Relaxed point defects in InGa3Te4 (P2/m)

Each is one defect in a periodic cell, named by the atoms that it adds and removes. Nearby atoms may have rearranged, and its site needn't be the most stable one. Unless it was free, the lattice is the bulk crystal's, which may come from another functional.

One interstitial In atom (Ga18In7Te24, charge -3), loosely relaxed in r2SCAN+rVV10:
49
Lattice="5.8374 0 -7.7662 0 -12.3769 0 -10.0953 0 -8.1704" pbc="T T T"
In -3.753 -10.706 -13.292
Te -0.667 -2.5 -10.853
Te -4.262 -4.33 -10.708
Te -4.335 -8.432 -10.593
Te -7.854 -2.327 -10.607
Te -4.197 -0.142 -10.615
Te -0.817 -10.445 -10.279
Te -8.135 -6.505 -10.288
Te -0.803 -6.433 -10.284
Te 2.717 -0.066 -9.953
Te -8.012 -10.717 -9.941
Te 2.856 -4.156 -9.777
Te 2.939 -8.27 -9.578
Ga -5.463 -2.239 -9.559
Ga -5.594 -6.328 -9.501
Ga -5.429 -10.544 -9.3
Ga -1.948 -4.213 -9.327
Ga -2.105 -8.482 -9.076
Ga 1.236 -2.105 -9.079
Ga -1.751 -0.489 -9.085
Ga 1.411 -10.377 -8.861
Ga 1.408 -6.199 -8.853
In -8.816 -4.186 -8.718
In -8.842 -8.533 -8.373
In -8.876 -0.661 -8.265
In 4.441 -11.697 -7.624
In 4.493 -3.802 -7.453
In 4.438 -8.277 -7.133
Ga -5.655 -6.252 -7.093
Ga -5.535 -2.214 -7.13
Ga -5.44 -10.371 -6.88
Ga -2.133 -3.989 -6.891
Ga -2.698 -12.058 -6.844
Ga 1.033 -1.875 -6.659
Ga -2.353 -8.247 -6.649
Ga 1.28 -6.104 -6.457
Ga 1.115 -10.314 -6.438
Te -7.183 -4.208 -6.357
Te -7.092 -8.287 -6.139
Te -6.827 -0.13 -6.089
Te 3.577 -1.623 -5.907
Te -3.451 -6.02 -5.694
Te 3.792 -5.876 -5.614
Te -3.438 -2.127 -5.589
Te -0.23 -12.305 -5.358
Te -0.044 -8.151 -5.326
Te 0.05 -4.025 -5.349
Te -3.63 -9.896 -5.063
Te 3.318 -9.845 -5.045

One interstitial In atom (Ga18In7Te24, charge +2, atomic moments summing to 0.6 μB), relaxed in r2SCAN+rVV10:
49
Lattice="5.8374 0 -7.7662 0 -12.3769 0 -10.0953 0 -8.1704" pbc="T T T"
Te -4.28 -8.228 -10.726
Te -4.307 -4.152 -10.728
Te -4.286 0 -10.744
Te -8.008 -10.271 -10.36
Te -0.796 -6.187 -10.398
Te -8.019 -2.1 -10.383
Te -8.024 -6.203 -10.313
Te -0.826 -2.091 -10.275
Te -0.821 -10.294 -10.247
Te 2.827 -4.122 -9.76
Te 2.837 -8.254 -9.744
Ga -5.478 -10.3 -9.558
Ga -5.496 -2.066 -9.566
Te 2.863 -0.004 -9.614
Ga -5.514 -6.198 -9.486
Ga -2.122 -8.161 -9.19
Ga -2.137 -4.217 -9.22
Ga -2.124 -0.008 -9.19
Ga 1.374 -6.186 -8.872
Ga 1.399 -10.268 -8.769
Ga 1.384 -2.113 -8.78
In -8.818 0.001 -8.703
In -8.768 -8.25 -8.509
In -8.758 -4.129 -8.536
In 4.506 -8.248 -7.401
In 4.515 -4.128 -7.43
Ga -5.638 -10.263 -7.165
Ga -5.654 -2.109 -7.171
In 4.566 -0.002 -7.242
Ga -5.628 -6.192 -7.071
Ga -2.132 -12.371 -6.754
Ga -2.132 -4.214 -6.752
Ga -2.118 -8.16 -6.722
Ga 1.261 -6.181 -6.457
Ga 1.246 -10.315 -6.374
Ga 1.228 -2.076 -6.387
Te -7.119 -12.372 -6.328
Te -7.079 -8.255 -6.18
Te -7.089 -4.124 -6.193
Te -3.43 -10.287 -5.669
Te -3.436 -2.082 -5.691
Te 3.77 -10.28 -5.558
Te 3.769 -6.174 -5.625
Te 3.756 -2.105 -5.582
Te -3.458 -6.189 -5.545
Te 0.054 -8.227 -5.216
Te 0.029 -4.148 -5.22
Te 0.031 -0.003 -5.2
In -5.047 -12.373 -4.088

One interstitial In atom (Ga18In7Te24, charge -2, atomic moments summing to 0.5 μB), relaxed in r2SCAN+rVV10:
49
Lattice="5.8374 0 -7.7662 0 -12.3769 0 -10.0953 0 -8.1704" pbc="T T T"
In -3.587 -10.539 -13.258
Te -4.342 -8.364 -10.665
Te -4.255 -4.312 -10.734
Te -4.269 -0.064 -10.712
Te -7.84 -2.367 -10.613
Te -0.814 -10.337 -10.367
Te -0.781 -6.267 -10.41
Te -0.869 -2.15 -10.402
Te -8.088 -6.498 -10.254
Te -8.11 -10.7 -10.051
Te 2.709 -0.048 -9.971
Te 2.829 -4.099 -9.766
Te 2.903 -8.262 -9.613
Ga -5.446 -2.225 -9.583
Ga -5.551 -6.295 -9.471
Ga -5.555 -10.455 -9.448
Ga -2.086 -8.288 -9.217
Ga -2.059 -4.232 -9.216
Ga -2.045 -0.043 -9.222
Ga 1.411 -10.384 -8.858
Ga 1.392 -6.181 -8.878
Ga 1.335 -2.033 -8.935
In -8.776 -4.201 -8.69
In -8.854 -8.561 -8.383
In -8.915 -0.656 -8.33
In 4.494 -11.615 -7.59
In 4.536 -3.814 -7.452
In 4.441 -8.25 -7.157
Ga -5.553 -2.195 -7.152
Ga -5.621 -6.188 -7.057
Ga -5.581 -10.406 -7.037
Ga -2.228 -8.214 -6.777
Ga -2.148 -4.172 -6.768
Ga -2.21 -0.027 -6.765
Ga 1.274 -6.121 -6.47
Ga 1.238 -1.972 -6.52
Ga 1.198 -10.319 -6.418
Te -7.173 -4.171 -6.269
Te -7.012 -8.309 -6.163
Te -6.883 -0.138 -6.108
Te 3.755 -1.632 -5.844
Te -3.395 -10.298 -5.573
Te 3.776 -5.877 -5.624
Te -3.411 -2.129 -5.604
Te -3.462 -6.174 -5.539
Te -0.021 -8.178 -5.317
Te 0.073 -4.071 -5.286
Te -0.038 -0.011 -5.233
Te 3.4 -9.839 -5.048

One interstitial In atom (Ga18In7Te24, charge -4, atomic moments summing to 0.5 μB), relaxed in r2SCAN+rVV10:
49
Lattice="5.8374 0 -7.7662 0 -12.3769 0 -10.0953 0 -8.1704" pbc="T T T"
In -3.628 -10.646 -13.193
Te -0.688 -2.513 -10.853
Te -4.281 -4.35 -10.7
Te -4.183 -0.153 -10.663
Te -4.341 -8.437 -10.636
Te -7.851 -2.337 -10.605
Te -0.842 -10.453 -10.34
Te -8.127 -6.514 -10.261
Te -0.816 -6.447 -10.288
Te 2.672 -0.073 -9.981
Te -8.002 -10.734 -9.937
Te 2.851 -4.149 -9.771
Te 2.934 -8.272 -9.564
Ga -5.452 -2.231 -9.558
Ga -5.579 -6.359 -9.468
Ga -5.406 -10.554 -9.325
Ga -1.971 -4.231 -9.334
Ga -2.125 -8.508 -9.11
Ga 1.214 -2.094 -9.087
Ga -1.763 -0.472 -9.115
Ga 1.377 -10.39 -8.868
Ga 1.404 -6.2 -8.864
In -8.822 -4.181 -8.714
In -8.847 -8.569 -8.351
In -8.887 -0.649 -8.217
In 4.476 -11.632 -7.632
In 4.488 -3.792 -7.445
In 4.439 -8.298 -7.117
Ga -5.675 -6.218 -7.063
Ga -5.54 -2.23 -7.121
Ga -2.706 -12.062 -6.856
Ga -5.423 -10.365 -6.895
Ga -2.136 -3.99 -6.896
Ga -2.347 -8.244 -6.676
Ga 1.028 -1.857 -6.664
Ga 1.277 -6.093 -6.467
Ga 1.135 -10.318 -6.429
Te -7.238 -4.194 -6.32
Te -7.083 -8.288 -6.131
Te -6.801 -0.123 -6.08
Te 3.572 -1.595 -5.923
Te -3.439 -6.022 -5.688
Te 3.783 -5.879 -5.609
Te -3.425 -2.123 -5.584
Te -0.249 -12.301 -5.353
Te 0.052 -4.017 -5.351
Te -0.043 -8.138 -5.335
Te -3.612 -9.883 -5.073
Te 3.361 -9.902 -5.037

One interstitial Ga atom (Ga19In6Te24, charge +1), relaxed in r2SCAN+rVV10:
49
Lattice="5.8374 0 -7.7662 0 -12.3769 0 -10.0953 0 -8.1704" pbc="T T T"
Te -4.317 -12.365 -10.66
Te -4.311 -8.243 -10.653
Te -4.316 -4.117 -10.644
Te -0.825 -10.323 -10.36
Te -0.841 -2.071 -10.368
Te -8.032 -6.197 -10.255
Te -0.842 -6.176 -10.345
Te -8.029 -2.05 -10.259
Te -8.047 -10.309 -10.201
Te 2.786 -8.225 -9.654
Te 2.815 -4.139 -9.707
Te 2.823 -0.031 -9.671
Ga -5.452 -10.3 -9.414
Ga -5.5 -6.177 -9.428
Ga -5.499 -2.047 -9.428
Ga -2.074 -8.252 -9.178
Ga -2.097 -4.113 -9.152
Ga -2.083 -0.002 -9.182
Ga 1.332 -10.328 -8.852
Ga 1.31 -2.12 -8.859
Ga 1.288 -6.147 -8.813
In -8.764 -4.12 -8.475
In -8.787 -8.21 -8.427
In -8.775 -0.028 -8.428
In 4.502 -4.131 -7.379
In 4.48 -8.248 -7.323
In 4.496 -0.003 -7.327
Ga -5.683 -10.314 -6.999
Ga -5.63 -6.182 -7.022
Ga -5.628 -2.065 -7.021
Ga -2.245 -8.237 -6.732
Ga -2.22 -4.13 -6.7
Ga -2.244 -0.026 -6.735
Ga 1.222 -10.331 -6.45
Ga 1.241 -6.129 -6.399
Ga 1.248 -2.132 -6.444
Te -7.1 -4.119 -6.151
Te -7.104 -8.233 -6.122
Te -7.103 -0.01 -6.116
Te 3.714 -10.317 -5.553
Te 3.743 -6.17 -5.558
Te 3.737 -2.077 -5.572
Te -3.451 -10.315 -5.535
Te -3.464 -6.187 -5.506
Te -3.463 -2.064 -5.506
Te 0.011 -8.254 -5.26
Te 0.018 -0.032 -5.28
Te 0 -4.128 -5.186
Ga -0.935 -10.315 -3.145

One interstitial Ga atom (Ga19In6Te24, charge +3), relaxed in r2SCAN+rVV10:
49
Lattice="5.8374 0 -7.7662 0 -12.3769 0 -10.0953 0 -8.1704" pbc="T T T"
Ga -1.828 -12.351 -11.817
Te -4.294 -8.196 -10.812
Te -4.301 -4.171 -10.774
Te -4.223 -12.371 -10.459
Te -7.975 -10.254 -10.399
Te -8.046 -6.187 -10.372
Te -0.823 -6.174 -10.423
Te -7.98 -2.101 -10.404
Te -0.893 -1.961 -10.166
Te -0.901 -10.407 -10.12
Te 2.814 -8.235 -9.787
Te 2.817 -4.136 -9.789
Te 2.904 0 -9.807
Ga -5.501 -10.134 -9.527
Ga -5.552 -6.195 -9.527
Ga -5.513 -2.211 -9.521
Ga -2.18 -8.126 -9.203
Ga -2.176 -4.217 -9.187
Ga 1.507 -10.335 -8.85
Ga 1.338 -6.18 -8.89
Ga 1.498 -2.032 -8.855
In -8.912 -12.361 -8.808
Ga -2.124 -0.012 -8.731
In -8.798 -8.229 -8.562
In -8.795 -4.13 -8.579
In 4.479 -8.233 -7.452
In 4.485 -4.146 -7.46
In 4.475 -12.374 -7.402
Ga -5.51 -10.13 -7.098
Ga -5.628 -6.198 -7.106
Ga -5.513 -2.23 -7.09
Ga -2.178 -8.244 -6.721
Ga -2.18 -4.107 -6.712
Te -6.961 -12.363 -6.582
Ga 1.23 -6.189 -6.49
Ga 1.221 -10.329 -6.434
Ga 1.225 -2.056 -6.439
Ga -2.247 -0.003 -6.339
Te -7.122 -8.239 -6.205
Te -7.115 -4.137 -6.228
Te 3.744 -6.182 -5.654
Te 3.772 -2.07 -5.657
Te 3.767 -10.303 -5.647
Te -3.459 -6.177 -5.597
Te -3.495 -10.219 -5.436
Te -3.51 -2.142 -5.418
Te 0.04 -8.252 -5.273
Te 0.042 -4.121 -5.268
Te 0.101 -0.003 -5.139

One interstitial Ga atom (Ga19In6Te24, charge -1), loosely relaxed in r2SCAN+rVV10:
49
Lattice="5.8374 0 -7.7662 0 -12.3769 0 -10.0953 0 -8.1704" pbc="T T T"
Ga -3.023 -10.778 -13.404
Te -4.334 -12.356 -10.696
Te -8.01 -10.15 -10.583
Te -4.336 -8.215 -10.644
Te -4.358 -4.07 -10.601
Te -0.826 -6.194 -10.45
Te -0.895 -10.268 -10.375
Te -8.04 -6.035 -10.332
Te -0.901 -2.162 -10.345
Te -8.061 -1.817 -10.165
Te 2.637 -0.036 -9.942
Te 2.793 -8.283 -9.808
Te 2.822 -4.141 -9.74
Ga -5.609 -10.303 -9.502
Ga -5.545 -6.156 -9.464
Ga -5.555 -1.979 -9.396
Ga -2.091 -8.189 -9.202
Ga -2.103 -4.211 -9.166
Ga -2.094 -0.014 -9.224
Ga 1.32 -10.346 -8.939
Ga 1.34 -6.211 -8.919
Ga 1.307 -2.08 -8.908
In -8.795 -8.217 -8.681
In -8.783 -3.983 -8.519
In -8.558 -11.921 -8.294
In 4.58 -0.103 -7.739
In 4.492 -8.318 -7.498
In 4.491 -4.105 -7.393
Ga -5.744 -10.461 -7.065
Ga -5.616 -6.162 -7.062
Ga -5.591 -2.035 -6.976
Ga -2.173 -8.214 -6.774
Ga -2.212 -0.022 -6.774
Ga -2.157 -4.228 -6.734
Ga 1.187 -10.357 -6.532
Ga 1.258 -6.224 -6.508
Ga 1.222 -2.071 -6.498
Te -7.17 -8.267 -6.294
Te -7.099 -4.124 -6.199
Te 3.719 -10.407 -5.795
Te -3.423 -10.267 -5.689
Te 3.783 -6.246 -5.684
Te 3.718 -2.021 -5.664
Te -3.344 -2.16 -5.588
Te -3.476 -6.221 -5.52
Te -6.479 -0.069 -5.436
Te 0.049 -8.262 -5.295
Te 0.081 -4.168 -5.28
Te 0.003 -0.018 -5.285

One interstitial Ga atom (Ga19In6Te24, charge -3), loosely relaxed in r2SCAN+rVV10:
49
Lattice="5.8374 0 -7.7662 0 -12.3769 0 -10.0953 0 -8.1704" pbc="T T T"
Ga -7.562 -11.476 -11.366
Te -4.217 -0.078 -10.671
Te -4.251 -8.306 -10.618
Te -4.287 -4.131 -10.528
Te -0.785 -6.219 -10.383
Te -0.774 -10.301 -10.317
Te -7.967 -6.251 -10.263
Te -0.777 -2.176 -10.306
Te -7.991 -2.099 -10.279
Te 2.883 -8.196 -9.67
Te 2.934 -4.115 -9.735
Te 2.818 -0.057 -9.726
Ga -5.91 -10.454 -9.635
Ga -5.431 -6.267 -9.44
Ga -5.504 -2.006 -9.38
Ga -2.057 -8.252 -9.166
Ga -2.031 -0.034 -9.185
Ga -2.022 -4.205 -9.121
Ga 1.445 -10.317 -8.878
Ga 1.401 -6.14 -8.896
Ga 1.401 -2.101 -8.843
In -8.782 -8.447 -8.688
In -8.702 -4.139 -8.486
In -8.258 -12.055 -8.341
In 4.848 -0.008 -7.507
In 4.57 -4.023 -7.354
In 4.601 -8.062 -7.293
Ga -5.542 -10.593 -7.162
Ga -5.632 -6.329 -7.048
Ga -5.611 -2.032 -6.949
Ga -2.142 -8.273 -6.736
Ga -2.171 -4.207 -6.691
Ga -2.085 -0.03 -6.724
Ga 1.314 -10.289 -6.477
Ga 1.271 -6.099 -6.495
Ga 1.301 -2.109 -6.442
Te -7.094 -8.443 -6.32
Te -7.029 -4.202 -6.173
Te 3.827 -10.267 -5.652
Te -3.332 -10.331 -5.569
Te -3.345 -2.125 -5.558
Te 3.767 -2.008 -5.565
Te -6.715 -0.086 -5.601
Te -3.456 -6.265 -5.517
Te 3.737 -6.038 -5.539
Te 0.12 -8.172 -5.324
Te 0.037 -4.123 -5.203
Te 0.172 -0.014 -5.249
Te 0.188 -10.305 -2.312

One interstitial Ga atom (Ga19In6Te24, charge +2, atomic moments summing to 0.7 μB), relaxed in r2SCAN+rVV10:
49
Lattice="5.8374 0 -7.7662 0 -12.3769 0 -10.0953 0 -8.1704" pbc="T T T"
Ga -1.912 -12.362 -11.947
Te -4.263 -8.173 -10.807
Te -4.261 -4.177 -10.789
Te -4.322 -12.374 -10.439
Te -7.972 -10.218 -10.418
Te -0.821 -6.178 -10.375
Te -7.984 -2.141 -10.407
Te -8.019 -6.176 -10.337
Te -0.895 -10.357 -10.179
Te -0.886 -2.003 -10.189
Te 2.836 -12.376 -9.786
Te 2.799 -8.249 -9.757
Te 2.803 -4.131 -9.755
Ga -5.493 -10.115 -9.537
Ga -5.508 -6.177 -9.51
Ga -5.506 -2.238 -9.523
Ga -2.161 -8.15 -9.162
Ga -2.152 -4.195 -9.156
Ga 1.341 -6.184 -8.86
In -8.871 -12.359 -8.844
Ga -2.124 -12.372 -8.835
Ga 1.43 -10.33 -8.827
Ga 1.435 -2.04 -8.828
In -8.79 -8.227 -8.55
In -8.791 -4.132 -8.541
In 4.497 -12.375 -7.451
In 4.482 -8.236 -7.443
In 4.482 -4.146 -7.439
Ga -5.485 -10.085 -7.129
Ga -5.62 -6.185 -7.08
Ga -5.495 -2.277 -7.114
Te -6.878 -12.361 -6.741
Ga -2.205 -8.227 -6.688
Ga -2.204 -4.134 -6.687
Ga 1.22 -6.195 -6.461
Ga 1.232 -10.335 -6.414
Ga 1.237 -2.058 -6.417
Ga -2.227 0.001 -6.43
Te -7.121 -8.229 -6.196
Te -7.121 -4.138 -6.189
Te 3.792 -10.322 -5.655
Te 3.797 -2.05 -5.657
Te 3.741 -6.189 -5.638
Te -3.482 -6.178 -5.519
Te -3.49 -10.244 -5.446
Te -3.495 -2.117 -5.436
Te 0.033 -8.257 -5.25
Te 0.035 -4.126 -5.247
Te 0.084 -0.007 -5.13

One interstitial Ga atom (Ga19In6Te24, charge -2, atomic moments summing to 0.5 μB), relaxed in r2SCAN+rVV10:
49
Lattice="5.8374 0 -7.7662 0 -12.3769 0 -10.0953 0 -8.1704" pbc="T T T"
Ga -3.07 -10.731 -13.31
Te -4.304 -12.329 -10.77
Te -4.33 -8.197 -10.682
Te -8.002 -10.128 -10.595
Te -4.356 -4.093 -10.613
Te -0.827 -6.178 -10.468
Te -0.918 -10.246 -10.439
Te -0.893 -2.171 -10.354
Te -8.04 -6.029 -10.316
Te -8.036 -1.816 -10.153
Te 2.637 -0.025 -9.927
Te 2.793 -8.297 -9.798
Te 2.829 -4.141 -9.743
Ga -5.583 -10.298 -9.524
Ga -5.534 -6.169 -9.453
Ga -5.502 -1.953 -9.397
Ga -2.089 -12.375 -9.254
Ga -2.09 -8.181 -9.226
Ga -2.114 -4.21 -9.174
Ga 1.264 -10.344 -8.936
Ga 1.338 -6.216 -8.931
Ga 1.313 -2.079 -8.916
In -8.791 -8.226 -8.671
In -8.773 -3.965 -8.516
In -8.496 -11.892 -8.248
In 4.624 -0.107 -7.738
In 4.495 -8.341 -7.487
In 4.499 -4.113 -7.4
Ga -5.764 -10.481 -7.078
Ga -5.636 -6.187 -7.042
Ga -5.613 -2.039 -6.953
Ga -2.173 -8.215 -6.786
Ga -2.22 -0.035 -6.786
Ga -2.171 -4.23 -6.739
Ga 1.189 -10.362 -6.512
Ga 1.252 -6.227 -6.516
Ga 1.221 -2.066 -6.506
Te -7.184 -8.294 -6.277
Te -7.134 -4.147 -6.177
Te 3.736 -10.431 -5.777
Te -3.43 -10.269 -5.704
Te 3.78 -6.252 -5.686
Te 3.715 -2.031 -5.67
Te -3.339 -2.167 -5.566
Te -3.468 -6.227 -5.511
Te -6.523 -0.061 -5.408
Te 0.04 -8.246 -5.283
Te 0.081 -4.164 -5.295
Te -0.006 -0.04 -5.272

One interstitial Ga atom (Ga19In6Te24, charge -4, atomic moments summing to 0.5 μB), loosely relaxed in r2SCAN+rVV10:
49
Lattice="5.8374 0 -7.7662 0 -12.3769 0 -10.0953 0 -8.1704" pbc="T T T"
Ga -7.656 -11.348 -11.197
Te -4.298 -12.326 -10.573
Te -4.286 -8.27 -10.593
Te -4.308 -4.116 -10.481
Te -0.798 -10.322 -10.285
Te -7.994 -6.225 -10.315
Te -0.801 -6.189 -10.349
Te -0.818 -2.161 -10.341
Te -7.982 -2.094 -10.319
Te 2.944 -4.151 -9.779
Te 2.89 -8.227 -9.708
Te 2.795 -0.104 -9.741
Ga -6.067 -10.264 -9.426
Ga -5.508 -6.252 -9.401
Ga -5.513 -1.969 -9.379
Ga -2.077 -8.244 -9.166
Ga -2.066 -0.043 -9.178
Ga -2.03 -4.17 -9.098
Ga 1.46 -10.328 -8.894
Ga 1.428 -6.179 -8.914
Ga 1.378 -2.155 -8.898
In -8.387 -8.753 -8.841
In -8.705 -4.147 -8.534
In -8.321 -12.054 -8.389
In 4.813 -12.36 -7.545
In 4.898 -8.2 -7.437
In 4.577 -4.085 -7.383
Ga -5.642 -10.375 -6.981
Ga -5.665 -6.322 -6.99
Ga -5.628 -1.992 -6.955
Ga -2.134 -8.261 -6.732
Ga -2.119 -4.172 -6.672
Ga -2.11 -0.042 -6.743
Ga 1.358 -10.327 -6.495
Ga 1.336 -6.157 -6.513
Ga 1.304 -2.167 -6.505
Te -7.052 -4.147 -6.188
Te -6.963 -8.29 -5.873
Te -6.828 -0.045 -5.665
Te -3.315 -10.341 -5.568
Te 3.853 -10.297 -5.648
Te 3.817 -6.148 -5.624
Te 3.777 -2.03 -5.638
Te -3.413 -6.212 -5.545
Te -3.36 -2.109 -5.546
Te 0.144 -8.213 -5.338
Te 0.166 -0.076 -5.341
Te 0.102 -4.162 -5.205
Te -0.024 -10.385 -2.451

One interstitial Te atom (Ga18In6Te25, charge +2), relaxed in r2SCAN+rVV10:
49
Lattice="5.8374 0 -7.7662 0 -12.3769 0 -10.0953 0 -8.1704" pbc="T T T"
Te -4.231 -8.231 -10.745
Te -4.237 -4.125 -10.676
Te -4.238 -0.023 -10.695
Te -0.787 -10.373 -10.395
Te -0.763 -6.181 -10.379
Te -0.757 -2.093 -10.406
Te -7.943 -2.075 -10.314
Te -7.906 -10.298 -10.23
Te -7.913 -6.205 -10.242
Te 2.938 -0.074 -9.79
Te 2.895 -4.131 -9.728
Ga -5.278 -10.285 -9.457
Te 2.697 -8.288 -9.519
Ga -5.43 -2.066 -9.454
Ga -5.389 -6.179 -9.435
Ga -2.003 -8.271 -9.271
Ga -2.032 -4.107 -9.182
Ga -2.025 -0.065 -9.193
Ga 1.352 -10.541 -8.913
Ga 1.393 -2.072 -8.881
Ga 1.318 -6.027 -8.825
In -8.669 -4.115 -8.491
In -8.717 -0.061 -8.506
In -8.658 -8.203 -8.397
In 4.596 -4.123 -7.403
In 4.561 -0.062 -7.416
In 4.574 -8.309 -7.259
Ga -5.625 -10.336 -7.045
Ga -5.548 -6.192 -7.026
Ga -5.553 -2.088 -7.05
Ga -2.337 -8.292 -6.842
Ga -2.157 -4.154 -6.73
Ga -2.159 -0.065 -6.737
Ga 1.333 -10.599 -6.501
Ga 1.287 -2.1 -6.466
Ga 1.371 -6.058 -6.391
Te -7.024 -4.133 -6.159
Te -7.05 -0.024 -6.191
Te -6.992 -8.256 -6.093
Te -3.417 -10.358 -5.575
Te 3.788 -10.411 -5.572
Te 0.104 -8.349 -5.625
Te 3.846 -6.181 -5.56
Te 3.793 -2.093 -5.607
Te -3.369 -6.228 -5.518
Te -3.401 -2.1 -5.521
Te 0.063 -4.123 -5.208
Te 0.049 -0.096 -5.196
Te -0.502 -8.99 -2.872

One interstitial Te atom (Ga18In6Te25, charge +4), relaxed in r2SCAN+rVV10:
49
Lattice="5.8374 0 -7.7662 0 -12.3769 0 -10.0953 0 -8.1704" pbc="T T T"
Te -3.975 -12.268 -11.31
Ga -5.725 -1.908 -11.257
Te -4.32 -8.269 -10.599
Te -8.196 -10.267 -10.437
Te -8.013 -6.227 -10.36
Te -0.857 -6.192 -10.391
Te -0.723 -2.096 -10.399
Te -8.218 -1.952 -10.417
Te -0.763 -10.267 -10.327
Ga -5.647 -10.508 -10.101
Te -4.424 -3.903 -9.93
Te 2.846 -8.25 -9.765
Te 2.805 -4.146 -9.775
Te 2.85 -0.051 -9.734
Ga -5.637 -6.353 -9.306
Ga -2.043 -0.072 -9.282
Ga -2.087 -8.201 -9.119
Ga -1.786 -4.109 -9.048
Ga 1.472 -10.321 -8.85
Ga 1.351 -6.209 -8.867
Ga 1.41 -2.093 -8.808
In -8.912 -12.255 -8.589
In -8.73 -4.112 -8.649
In -8.812 -8.244 -8.518
Te -5.344 -12.322 -8.09
Ga -5.126 -2.652 -7.655
In 4.546 -4.313 -7.535
In 4.411 -12.321 -7.367
In 4.455 -8.284 -7.419
Ga -5.648 -6.17 -6.904
Ga -2.266 -12.361 -6.79
Ga -2.236 -8.241 -6.663
Ga -2.014 -4.223 -6.612
Ga 1.126 -10.327 -6.461
Ga 1.251 -6.218 -6.45
Te -7.017 -3.905 -6.382
Ga 1.107 -2.109 -6.402
Te -7.304 -12.263 -6.1
Te -7.406 -7.941 -5.998
Te -3.423 -2.152 -5.711
Te 3.759 -2.175 -5.72
Te 3.66 -10.302 -5.604
Te 3.794 -6.217 -5.613
Te -3.453 -6.174 -5.483
Te -3.398 -10.306 -5.388
Ga -6.048 -10.058 -5.31
Te 0.005 -8.251 -5.233
Te -0.038 -0.003 -5.248
Te 0.129 -4.196 -5.093

One interstitial Te atom (Ga18In6Te25, charge -2), loosely relaxed in r2SCAN+rVV10:
49
Lattice="5.8374 0 -7.7662 0 -12.3769 0 -10.0953 0 -8.1704" pbc="T T T"
Te -3.493 -10.189 -13.495
Te -4.195 -4.047 -10.893
Te -4.355 -0.02 -10.778
Te -4.362 -8.146 -10.667
Te -0.901 -10.294 -10.574
Te -0.763 -6.22 -10.428
Te -7.942 -5.976 -10.41
Te -0.795 -2.078 -10.427
Te -8.064 -10.27 -10.261
Te -8.085 -1.858 -10.156
Te 2.71 -0.029 -9.804
Te 2.829 -4.18 -9.728
Te 2.875 -8.371 -9.621
Ga -5.504 -10.295 -9.535
Ga -5.422 -5.97 -9.535
Ga -5.51 -2.085 -9.545
Ga -2.104 -12.356 -9.33
Ga -2.088 -8.258 -9.285
Ga -2.054 -4.143 -9.287
Ga 1.194 -10.336 -8.961
Ga 1.403 -6.293 -8.886
Ga 1.34 -2.103 -8.883
In -8.739 -8.034 -8.644
In -8.762 -4.024 -8.528
In -8.855 -12.001 -8.118
In 4.517 -4.222 -7.394
In 4.371 -0.056 -7.438
Ga -5.532 -6.061 -7.151
Ga -5.572 -10.308 -7.127
In 4.72 -8.492 -7.078
Ga -5.538 -2.196 -7.145
Ga -2.235 -0.04 -6.864
Ga -2.187 -8.244 -6.828
Ga -2.141 -4.169 -6.827
Ga 0.934 -10.401 -6.573
Ga 1.262 -6.278 -6.485
Ga 1.203 -2.105 -6.476
Te -6.952 -8.125 -6.369
Te -7.116 -4.114 -6.188
Te -6.826 -0.103 -6.188
Te 3.322 -10.493 -5.628
Te -3.398 -10.313 -5.636
Te 3.763 -6.263 -5.586
Te -3.392 -6.18 -5.612
Te -3.386 -2.132 -5.638
Te 3.706 -2.149 -5.619
Te -0.037 -8.268 -5.269
Te 0.058 -4.193 -5.308
Te -0.111 -0.106 -5.276

One interstitial Te atom (Ga18In6Te25, charge -4), loosely relaxed in r2SCAN+rVV10:
49
Lattice="5.8374 0 -7.7662 0 -12.3769 0 -10.0953 0 -8.1704" pbc="T T T"
Te -3.464 -10.5 -13.378
Te -4.21 -4.28 -10.833
Te -4.376 -8.257 -10.72
Te -4.32 -0.126 -10.683
Te -7.799 -2.478 -10.598
Te -0.887 -10.309 -10.447
Te -0.761 -6.202 -10.424
Te -0.841 -2.113 -10.431
Te -8.059 -10.665 -10.08
Te -8.092 -6.619 -10.096
Te 2.607 -12.326 -9.987
Te 2.779 -8.246 -9.671
Te 2.833 -4.048 -9.715
Ga -5.513 -10.392 -9.494
Ga -5.541 -6.217 -9.48
Ga -5.408 -2.284 -9.531
Ga -2.129 -8.236 -9.297
Ga -2.066 -4.176 -9.269
Ga -2.082 -0.025 -9.265
Ga 1.246 -10.332 -8.866
Ga 1.382 -6.142 -8.872
Ga 1.332 -1.957 -8.929
In -8.753 -4.29 -8.652
In -8.855 -0.657 -8.388
In -8.881 -8.852 -8.042
In 4.63 -11.513 -7.6
In 4.58 -3.806 -7.393
In 4.401 -8.18 -7.233
Ga -5.531 -10.344 -7.086
Ga -5.563 -6.111 -7.087
Ga -5.496 -2.201 -7.13
Ga -2.225 -8.143 -6.851
Ga -2.164 -12.37 -6.809
Ga -2.089 -4.102 -6.819
Ga 1.279 -6.086 -6.466
Ga 1.307 -1.893 -6.517
Ga 1.069 -10.206 -6.443
Te -7.146 -4.128 -6.238
Te -6.806 -0.13 -6.232
Te -6.822 -8.203 -6.118
Te 3.819 -1.572 -5.858
Te -3.336 -10.253 -5.637
Te -3.387 -6.083 -5.588
Te 3.744 -5.869 -5.569
Te -3.332 -2.094 -5.619
Te 3.332 -9.962 -5.276
Te -0.088 -8.067 -5.3
Te 0.114 -4.006 -5.328
Te -0.033 -12.348 -5.238
